Relaxed structures: P-3m1 CaMg2Bi2(0001) on F-43m GaAs(100)

5 cells of CaMg2Bi2(0001) on 6 of GaAs(100), with [1-100] along [01-1]; the film is strained by +1.3% and −2.6% in the plane and +0.5% along its normal. The learned potential PET-MAD placed the film on the substrate, for up to three pairs of terminations. DFT then relaxed up to 6 Å on each side of the interface, with the rest of the substrate held and the rest of the film rigid, and the same atoms of each slab alone.

The interface (48 As, 30 Bi, 15 Ca, 48 Ga and 30 Mg atoms), relaxed in r2SCAN+rVV10:
171
Lattice="0 7.9899 0 -11.9848 -3.9949 0 0 0 57.6" pbc="T T F"
Ga -7.989 -0.001 7.183
Ga -3.994 3.994 7.183
Ga 0.001 7.989 7.183
As -7.993 -2.287 7.277
As -3.998 1.708 7.277
As -7.996 2.286 7.278
As -0.006 2.286 7.278
As -0.003 5.703 7.277
As -4.001 6.281 7.278
Ga -9.991 -2 8.785
Ga -5.997 -1.999 8.784
Ga -9.992 1.996 8.784
Ga -5.996 1.995 8.785
Ga -2.002 1.996 8.784
Ga -2.001 5.99 8.785
As -9.986 -0.004 10.232
As -5.995 -0.003 10.233
As -1.996 -0.004 10.232
As -9.99 3.992 10.233
As -5.991 3.991 10.232
As -2 3.992 10.233
Ga -7.99 0 11.64
Ga -3.995 0 11.64
Ga 0 0 11.64
Ga -7.99 3.995 11.64
Ga -3.995 3.995 11.64
Ga 0 3.995 11.64
As -7.99 -1.998 13.053
As -7.99 1.998 13.053
As -3.995 1.998 13.053
As 0 1.998 13.053
As -3.995 5.992 13.053
As 0 5.992 13.053
Ga -9.987 -1.998 14.465
Ga -5.992 -1.997 14.465
Ga -9.987 1.997 14.465
Ga -5.992 1.998 14.465
Ga -1.997 1.998 14.465
Ga -1.997 5.992 14.465
As -9.987 0 15.877
As -5.992 0 15.877
As -1.997 0 15.877
As -9.987 3.995 15.877
As -5.992 3.995 15.877
As -1.997 3.995 15.877
Ga -7.99 0 17.29
Ga -3.995 0 17.29
Ga 0 0 17.29
Ga -7.99 3.995 17.29
Ga -3.995 3.995 17.29
Ga 0 3.995 17.29
As -7.99 -1.998 18.702
As -7.99 1.998 18.702
As -3.995 1.998 18.702
As 0 1.998 18.702
As -3.995 5.992 18.702
As 0 5.992 18.702
Ga -9.987 -1.998 20.115
Ga -5.992 -1.997 20.115
Ga -9.987 1.997 20.115
Ga -5.992 1.998 20.115
Ga -1.997 1.998 20.115
Ga -1.997 5.992 20.115
As -9.987 0 21.527
As -5.992 0 21.527
As -1.997 0 21.527
As -9.987 3.995 21.527
As -5.992 3.995 21.527
As -1.997 3.995 21.527
Ga -7.995 0.013 22.928
Ga -3.998 -0.032 22.948
Ga -0.005 0.003 22.945
Ga -7.981 3.966 22.936
Ga -3.994 4.017 22.94
Ga 0 4.048 22.938
As -8.019 -2.003 24.3
As -3.967 1.998 24.304
As -0.021 2.037 24.296
As -11.983 2.026 24.41
As -7.957 1.98 24.373
As -4.025 5.977 24.418
Ga -10.02 -2.003 25.684
Ga -5.905 1.857 25.742
Ga -1.995 1.996 25.726
Ga -9.943 2.101 25.81
Ga -6.099 5.921 25.777
Ga -2.013 6.07 25.847
As -9.792 -0.005 27.109
As -1.842 0.1 27.234
As -6.082 3.878 27.188
As -2.195 3.981 27.213
As -10.129 4.11 27.224
As -5.984 -0.096 27.266
Ga -11.94 -0.415 28.043
Ga -3.85 0.119 28.576
Ga -8.144 4.283 28.606
Mg -6.916 1.645 28.902
Mg -4.634 4.906 28.998
Mg -11.963 3.59 29.051
Mg -9.26 -0.5 29.607
Mg -2.214 3.454 29.842
Bi -7.002 -1.989 30.494
Bi -11.755 -1.813 30.521
Bi -9.326 2.269 30.478
Bi -2.435 6.276 30.508
Bi -4.573 2.017 30.551
Ca -11.806 0.937 32.304
Ca -7.05 0.814 32.427
Ca -9.313 4.811 32.426
Ca -2.269 0.809 32.464
Ca -4.652 4.815 32.496
Bi -11.813 3.525 34.239
Bi -9.444 -0.475 34.254
Bi -4.646 -0.487 34.29
Bi -7.018 3.493 34.302
Bi -2.215 3.523 34.254
Mg -11.822 -1.776 35.28
Mg -7.028 -1.776 35.28
Mg -9.425 2.219 35.28
Mg -4.631 2.219 35.28
Mg -2.234 6.214 35.28
Mg -9.425 -0.499 37.242
Mg -4.631 -0.499 37.242
Mg -11.822 3.496 37.242
Mg -7.028 3.496 37.242
Mg -2.234 3.496 37.242
Bi -11.822 -1.801 38.246
Bi -7.028 -1.801 38.246
Bi -9.425 2.194 38.246
Bi -4.631 2.194 38.246
Bi -2.234 6.189 38.246
Ca -9.425 -3.135 40.105
Ca -11.822 0.86 40.105
Ca -7.028 0.86 40.105
Ca -2.234 0.86 40.105
Ca -4.631 4.855 40.105
Bi -9.425 -0.475 41.964
Bi -4.631 -0.475 41.964
Bi -11.822 3.52 41.964
Bi -7.028 3.52 41.964
Bi -2.234 3.52 41.964
Mg -11.822 -1.776 42.968
Mg -7.028 -1.776 42.968
Mg -9.425 2.219 42.968
Mg -4.631 2.219 42.968
Mg -2.234 6.214 42.968
Mg -9.425 -0.499 44.931
Mg -4.631 -0.499 44.931
Mg -11.822 3.496 44.931
Mg -7.028 3.496 44.931
Mg -2.234 3.496 44.931
Bi -11.822 -1.801 45.935
Bi -7.028 -1.801 45.935
Bi -9.425 2.194 45.935
Bi -4.631 2.194 45.935
Bi -2.234 6.189 45.935
Ca -9.42 -3.121 47.803
Ca -11.817 0.874 47.803
Ca -7.023 0.874 47.803
Ca -2.229 0.874 47.803
Ca -4.626 4.869 47.803
Bi -9.425 -0.465 49.784
Bi -4.631 -0.465 49.784
Bi -11.822 3.53 49.784
Bi -7.028 3.53 49.784
Bi -2.234 3.53 49.784
Mg -11.823 -1.758 50.429
Mg -7.029 -1.758 50.429
Mg -9.426 2.237 50.429
Mg -4.632 2.237 50.429
Mg -2.235 6.232 50.429

The strained slab of P-3m1 CaMg2Bi2(0001) alone (30 Bi, 15 Ca and 30 Mg atoms), relaxed in r2SCAN+rVV10:
75
Lattice="0 7.9899 0 -11.9848 -3.9949 0 0 0 34.56" pbc="T T F"
Mg -9.431 -0.518 6.957
Mg -4.639 -0.517 6.957
Mg -11.828 3.478 6.956
Mg -7.035 3.476 6.957
Mg -2.242 3.478 6.956
Bi -11.827 -1.813 7.595
Bi -7.033 -1.813 7.595
Bi -9.43 2.183 7.596
Bi -4.637 2.182 7.596
Bi -2.24 6.178 7.595
Ca -11.824 0.834 9.577
Ca -7.031 0.832 9.581
Ca -2.237 0.834 9.577
Ca -9.427 4.828 9.579
Ca -4.634 4.827 9.578
Bi -9.427 -0.484 11.448
Bi -4.633 -0.484 11.448
Bi -11.824 3.511 11.448
Bi -7.03 3.511 11.449
Bi -2.236 3.511 11.448
Mg -11.822 -1.779 12.455
Mg -7.028 -1.779 12.455
Mg -9.425 2.216 12.455
Mg -4.631 2.216 12.455
Mg -2.234 6.211 12.455
Mg -9.425 -0.502 14.418
Mg -4.631 -0.502 14.418
Mg -11.822 3.493 14.418
Mg -7.028 3.493 14.418
Mg -2.234 3.493 14.418
Bi -11.822 -1.803 15.422
Bi -7.028 -1.803 15.422
Bi -9.425 2.192 15.422
Bi -4.631 2.192 15.422
Bi -2.234 6.187 15.422
Ca -9.425 -3.138 17.28
Ca -11.822 0.857 17.28
Ca -7.028 0.857 17.28
Ca -2.234 0.857 17.28
Ca -4.631 4.852 17.28
Bi -9.425 -0.478 19.14
Bi -4.631 -0.478 19.14
Bi -11.822 3.517 19.14
Bi -7.028 3.517 19.14
Bi -2.235 3.517 19.14
Mg -11.822 -1.779 20.143
Mg -7.028 -1.779 20.143
Mg -9.425 2.216 20.143
Mg -4.631 2.216 20.143
Mg -2.234 6.211 20.143
Mg -9.425 -0.502 22.106
Mg -4.631 -0.502 22.106
Mg -11.822 3.493 22.106
Mg -7.028 3.493 22.106
Mg -2.234 3.493 22.106
Bi -11.822 -1.803 23.11
Bi -7.028 -1.803 23.11
Bi -9.425 2.192 23.11
Bi -4.631 2.192 23.11
Bi -2.234 6.187 23.11
Ca -9.42 -3.124 24.979
Ca -11.817 0.871 24.979
Ca -7.023 0.871 24.979
Ca -2.229 0.871 24.979
Ca -4.626 4.866 24.979
Bi -9.425 -0.467 26.959
Bi -4.631 -0.467 26.959
Bi -11.822 3.528 26.959
Bi -7.028 3.528 26.959
Bi -2.234 3.528 26.959
Mg -11.823 -1.761 27.604
Mg -7.029 -1.761 27.604
Mg -9.426 2.234 27.604
Mg -4.632 2.234 27.604
Mg -2.235 6.229 27.604

The interface (48 As, 30 Bi, 15 Ca, 48 Ga and 30 Mg atoms), relaxed in r2SCAN+rVV10:
171
Lattice="0 7.9899 0 -11.9848 -3.9949 0 0 0 60.48" pbc="T T F"
As -7.987 -2.018 7.375
As -11.982 1.977 7.375
As -3.993 1.977 7.375
Ga -9.488 -2.001 9.16
Ga -6.496 -2.001 9.167
Ga -10.491 1.994 9.167
Ga -5.493 1.994 9.16
Ga -2.501 1.994 9.167
Ga -1.498 5.989 9.16
As -9.986 -0.004 10.488
As -5.993 -0.001 10.487
As -1.997 -0.004 10.488
As -9.988 3.994 10.487
As -5.992 3.991 10.488
As -1.998 3.994 10.487
Ga -7.99 0.022 11.92
Ga -3.996 -0.021 11.919
Ga 0 0.022 11.92
Ga -7.991 3.974 11.919
Ga -3.995 4.017 11.92
Ga -0.001 3.974 11.919
As -7.99 -1.998 13.335
As -7.99 1.998 13.335
As -3.995 1.998 13.335
As 0 1.998 13.335
As -3.995 5.992 13.335
As 0 5.992 13.335
Ga -9.987 -1.998 14.747
Ga -5.992 -1.997 14.747
Ga -9.987 1.997 14.747
Ga -5.992 1.998 14.747
Ga -1.997 1.998 14.747
Ga -1.997 5.992 14.747
As -9.987 0 16.159
As -5.992 0 16.159
As -1.997 0 16.159
As -9.987 3.995 16.159
As -5.992 3.995 16.159
As -1.997 3.995 16.159
Ga -7.99 0 17.572
Ga -3.995 0 17.572
Ga 0 0 17.572
Ga -7.99 3.995 17.572
Ga -3.995 3.995 17.572
Ga 0 3.995 17.572
As -7.99 -1.998 18.984
As -7.99 1.998 18.984
As -3.995 1.998 18.984
As 0 1.998 18.984
As -3.995 5.992 18.984
As 0 5.992 18.984
Ga -9.987 -1.998 20.397
Ga -5.992 -1.997 20.397
Ga -9.987 1.997 20.397
Ga -5.992 1.998 20.397
Ga -1.997 1.998 20.397
Ga -1.997 5.992 20.397
As -9.987 0 21.809
As -5.992 0 21.809
As -1.997 0 21.809
As -9.987 3.995 21.809
As -5.992 3.995 21.809
As -1.997 3.995 21.809
Ga -7.99 0 23.222
Ga -3.995 0 23.222
Ga 0 0 23.222
Ga -7.99 3.995 23.222
Ga -3.995 3.995 23.222
Ga 0 3.995 23.222
As -7.991 1.999 24.603
As -0.006 2.003 24.612
As -3.988 5.995 24.604
As -0.004 5.993 24.644
As -7.924 -1.993 24.662
As -4.052 1.999 24.662
Ga -9.977 -1.975 26.003
Ga -9.966 2.003 26.013
Ga -2.01 2.009 26.025
Ga -2.02 6 26.031
Ga -6.085 1.985 26.12
Ga -5.891 5.982 26.126
As -9.891 3.996 27.431
As -9.85 0.038 27.469
As -6.008 -0.006 27.538
As -2.112 -0.005 27.468
As -5.927 3.978 27.528
As -2.138 4.026 27.47
Ga -0.005 3.633 28.444
Ga -0.002 0.439 28.494
Ga -7.915 -0.824 28.9
Ga -4.062 0.711 28.929
Ga -7.909 4.609 28.857
Ga -4.037 3.276 29.027
As -0.005 2.068 30.235
As -8.497 3.397 30.882
As -3.707 -0.432 31.053
Mg -8.297 0.802 31.051
Mg -3.918 4.908 31.208
Mg -10.085 -2.766 31.817
Mg -1.886 1.228 31.864
Bi -6.341 3.618 32.536
Bi -5.788 0.456 32.578
Mg -11.957 0.912 32.607
Bi -2.418 3.667 33.35
Bi -9.52 -0.379 33.355
Bi -11.945 3.621 33.382
Ca -9.508 2.368 35.038
Ca -11.956 -1.694 35.107
Ca -7.168 -1.632 35.109
Ca -2.243 6.313 35.139
Ca -4.675 2.359 35.196
Bi -7.116 1.041 36.946
Bi -4.738 5.057 36.933
Bi -9.501 -2.966 36.966
Bi -11.899 1.024 37
Bi -2.342 1.02 36.985
Mg -9.517 -0.259 37.977
Mg -4.723 -0.259 37.977
Mg -11.914 3.736 37.977
Mg -7.12 3.736 37.977
Mg -2.326 3.736 37.977
Mg -9.517 -2.977 39.94
Mg -11.914 1.018 39.94
Mg -7.12 1.018 39.94
Mg -2.326 1.018 39.94
Mg -4.723 5.013 39.94
Bi -9.517 -0.283 40.944
Bi -4.723 -0.283 40.944
Bi -11.914 3.712 40.944
Bi -7.12 3.712 40.944
Bi -2.326 3.712 40.944
Ca -11.914 -1.617 42.803
Ca -7.12 -1.617 42.803
Ca -9.517 2.378 42.803
Ca -4.723 2.377 42.803
Ca -2.326 6.372 42.803
Bi -9.517 -2.952 44.662
Bi -11.914 1.043 44.662
Bi -7.12 1.043 44.662
Bi -2.326 1.043 44.662
Bi -4.723 5.038 44.662
Mg -9.517 -0.259 45.666
Mg -4.723 -0.259 45.666
Mg -11.914 3.736 45.666
Mg -7.12 3.736 45.666
Mg -2.326 3.736 45.666
Mg -9.517 -2.977 47.628
Mg -11.914 1.018 47.628
Mg -7.12 1.018 47.628
Mg -2.326 1.018 47.628
Mg -4.723 5.013 47.628
Bi -9.517 -0.283 48.632
Bi -4.723 -0.283 48.632
Bi -11.914 3.712 48.632
Bi -7.12 3.712 48.632
Bi -2.326 3.712 48.632
Ca -11.909 -1.603 50.501
Ca -7.115 -1.603 50.501
Ca -9.512 2.391 50.501
Ca -4.718 2.391 50.501
Ca -2.321 6.386 50.501
Bi -9.517 -2.942 52.482
Bi -11.914 1.053 52.482
Bi -7.12 1.053 52.482
Bi -2.326 1.053 52.482
Bi -4.723 5.048 52.482
Mg -9.518 -0.24 53.126
Mg -4.724 -0.24 53.126
Mg -11.915 3.755 53.126
Mg -7.121 3.755 53.126
Mg -2.327 3.755 53.126
